Relaxed crystal structures

LiAgCo2O4 (P63/mmc), relaxed in r2SCAN+U:
{"group": "P6_3/mmc", "cell": {"a": 2.838, "c": 21.591}, "sites": [["Li", "2a", 0, 0, 0], ["Ag", "2b", 0, 0, 0.25], ["Co", "4f", "2/3", "1/3", 0.1076], ["O", "4f", "1/3", "2/3", 0.0605], ["O", "4e", 0, 0, 0.1524]]}

Co2As2O7 (C2/m), relaxed in r2SCAN+U:
{"group": "C2/m", "cell": {"a": 6.601, "b": 8.509, "c": 4.791, "beta": 102.33}, "sites": [["Co", "4h", 0, 0.3078, 0.5], ["As", "4i", 0.2351, 0, 0.9046], ["O", "2a", 0, 0, 0], ["O", "4i", 0.3991, 0, 0.226], ["O", "8j", 0.2372, 0.1649, 0.7132]]}

Na3Co5O10 (Cm), relaxed in r2SCAN+U:
{"group": "Cm", "cell": {"a": 20.867, "b": 2.846, "c": 6.353, "beta": 91.45}, "sites": [["Na", "2a", 0, 0, 0], ["Na", "2a", 0.2767, 0, 0.5722], ["Na", "2a", 0.6245, 0, 0.2644], ["Co", "2a", 0.1421, 0, 0.8017], ["Co", "2a", 0.3443, 0, 0.1953], ["Co", "2a", 0.5424, 0, 0.5984], ["Co", "2a", 0.7428, 0, 0.0046], ["Co", "2a", 0.9418, 0, 0.4024], ["O", "2a", 0.1001, 0, 0.5348], ["O", "2a", 0.1866, 0, 0.0711], ["O", "2a", 0.2972, 0, 0.9357], ["O", "2a", 0.3863, 0, 0.4615], ["O", "2a", 0.4987, 0, 0.3275], ["O", "2a", 0.5842, 0, 0.8715], ["O", "2a", 0.701, 0, 0.7416], ["O", "2a", 0.7865, 0, 0.2648], ["O", "2a", 0.901, 0, 0.1392], ["O", "2a", 0.9854, 0, 0.6552]]}

Co2Ga2O5 (C2/m), relaxed in r2SCAN+U:
{"group": "C2/m", "cell": {"a": 21.385, "b": 3.012, "c": 5.81, "beta": 97.42}, "sites": [["Ga", "4i", 0.0492, 0, 0.7742], ["Ga", "4i", 0.092, 0.5, 0.294], ["Co", "4i", 0.1967, 0, 0.0856], ["Co", "4i", 0.1954, 0, 0.6015], ["O", "4i", 0, 0.5, 0.7518], ["O", "4i", 0.0964, 0, 0.0661], ["O", "4i", 0.095, 0, 0.5239], ["O", "4i", 0.1857, 0.5, 0.3436], ["O", "4i", 0.2066, 0.5, 0.8397]]}

Co3TiO5 (C2/m), relaxed in r2SCAN+U:
{"group": "C2/m", "cell": {"a": 21.395, "b": 3.021, "c": 5.951, "beta": 97.87}, "sites": [["Co", "4i", 0.0509, 0, 0.7766], ["Ti", "4i", 0.0925, 0.5, 0.2975], ["Co", "4i", 0.198, 0, 0.0844], ["Co", "4i", 0.1993, 0, 0.6061], ["O", "4i", 0.9936, 0.5, 0.7481], ["O", "4i", 0.1003, 0, 0.0815], ["O", "4i", 0.0993, 0, 0.5172], ["O", "4i", 0.1919, 0.5, 0.3491], ["O", "4i", 0.2055, 0.5, 0.8436]]}

K2Co5O9 (C2/m), relaxed in r2SCAN+U:
{"group": "C2/m", "cell": {"a": 9.905, "b": 5.685, "c": 6.861, "beta": 91.28}, "sites": [["K", "4i", 0.1683, 0, 0.4658], ["Co", "2a", 0, 0, 0], ["Co", "4e", 0.25, 0.25, 0], ["Co", "4i", 0.4991, 0, 0.7631], ["O", "2d", 0, 0.5, 0.5], ["O", "4i", 0.1631, 0, 0.8581], ["O", "4i", 0.3227, 0, 0.1546], ["O", "8j", 0.0886, 0.2332, 0.1486]]}

Cs3Co4O8 (Cm), relaxed in r2SCAN+U:
{"group": "Cm", "cell": {"a": 12.358, "b": 6.008, "c": 8.26, "beta": 93.5}, "sites": [["Cs", "2a", 0.3365, 0, 0.073], ["Cs", "2a", 0.1795, 0, 0.6119], ["Cs", "2a", 0.8403, 0, 0.4388], ["Co", "2a", 0.0561, 0, 0.1684], ["Co", "2a", 0.4717, 0, 0.6691], ["Co", "2a", 0.5538, 0, 0.3745], ["Co", "2a", 0.9647, 0, 0.8791], ["O", "2a", 0.1058, 0, 0.9525], ["O", "2a", 0.4116, 0, 0.4509], ["O", "2a", 0.6113, 0, 0.5919], ["O", "2a", 0.9078, 0, 0.0765], ["O", "4b", 0.0887, 0.2422, 0.2824], ["O", "4b", 0.9315, 0.242, 0.7609]]}
